Relaxed structures from a DFT study of perovskite SrTiO3 with 1 La for Sr and 1 Al for Ti in 4 formula units; lowest arrangement found, (110) film at 0% biaxial strain

They can include metastable forms, forms that only their symmetry keeps from distorting, and reference structures, such as a clean host or a free molecule. Many lattices were held, and may come from another functional. Learned potentials proposed many of the starting structures, and made any amorphous part.

A crystal, started in the perovskite structure (1 Al, 1 La, 12 O, 3 Sr and 3 Ti atoms), relaxed in PBEsol while clamped as a (110) film:
20
Lattice="3.8455 3.8623 0.0124 3.8598 -3.8598 0 0 0 -7.7196" pbc="T T T"
O 3.807 1.625 -5.865
Ti 5.753 -1.898 -5.814
O 1.623 0.003 -5.797
O 6.008 -0.007 -5.799
Ti 5.734 1.965 -5.826
O 3.822 -1.622 -5.634
O 2.019 1.914 -3.883
O 5.602 1.901 -3.864
Sr 7.67 0.031 -3.816
La 3.822 0.06 -3.79
O 3.804 -1.953 -2.089
O 1.981 -0.009 -2.001
O 5.65 0.027 -1.983
Ti 5.747 -1.915 -1.934
Al 5.739 1.945 -1.942
O 3.825 1.992 -1.86
Sr 3.814 -0.001 -0.075
Sr 7.67 0.01 -0.087
O 1.997 -1.921 -0.032
O 5.628 -1.932 -0.009

A crystal, started in the perovskite structure (1 Al, 1 La, 12 O, 3 Sr and 3 Ti atoms), relaxed in r2SCAN+rVV10 while clamped as a (110) film:
20
Lattice="3.8573 3.8567 0.0036 3.8652 -3.8652 0 0 0 -7.7304" pbc="T T T"
Ti 5.758 -1.923 -5.829
O 1.64 0.011 -5.808
O 6.008 -0.006 -5.814
O 3.816 1.639 -5.802
Ti 5.752 1.939 -5.845
O 3.83 -1.632 -5.735
O 5.794 -1.931 -3.892
O 5.713 1.919 -3.874
La 3.827 0.018 -3.8
Sr 7.685 0.006 -3.827
O 3.809 -1.968 -2.012
O 1.985 -0.014 -2.001
O 5.663 0.022 -1.99
Al 5.753 1.934 -1.952
Ti 5.757 -1.926 -1.939
O 3.838 1.983 -1.947
Sr 3.824 0.001 -0.075
Sr 7.686 -0.001 -0.098
O 1.925 -1.921 -0.036
O 5.723 -1.933 -0.015

A crystal, started in the perovskite structure (1 Al, 1 La, 12 O, 3 Sr and 3 Ti atoms), relaxed in LDA while clamped as a (110) film:
20
Lattice="3.8118 3.8236 0.0132 3.8254 -3.8254 0 0 0 -7.6508" pbc="T T T"
Ti 5.699 -1.895 -5.763
O 1.593 0.009 -5.753
O 3.774 1.596 -5.795
Ti 5.686 1.93 -5.774
O 5.97 -0.004 -5.74
O 3.789 -1.587 -5.608
La 3.787 0.045 -3.756
Sr 7.603 0.02 -3.778
O 1.978 1.897 -3.848
O 5.578 1.898 -3.827
O 3.769 -1.947 -2.05
O 1.969 -0.01 -1.974
O 5.594 0.026 -1.97
Ti 5.696 -1.902 -1.915
Al 5.688 1.922 -1.923
O 3.793 1.977 -1.86
Sr 3.78 -0.004 -0.074
Sr 7.601 0.003 -0.087
O 1.964 -1.908 -0.035
O 5.596 -1.905 -0.009
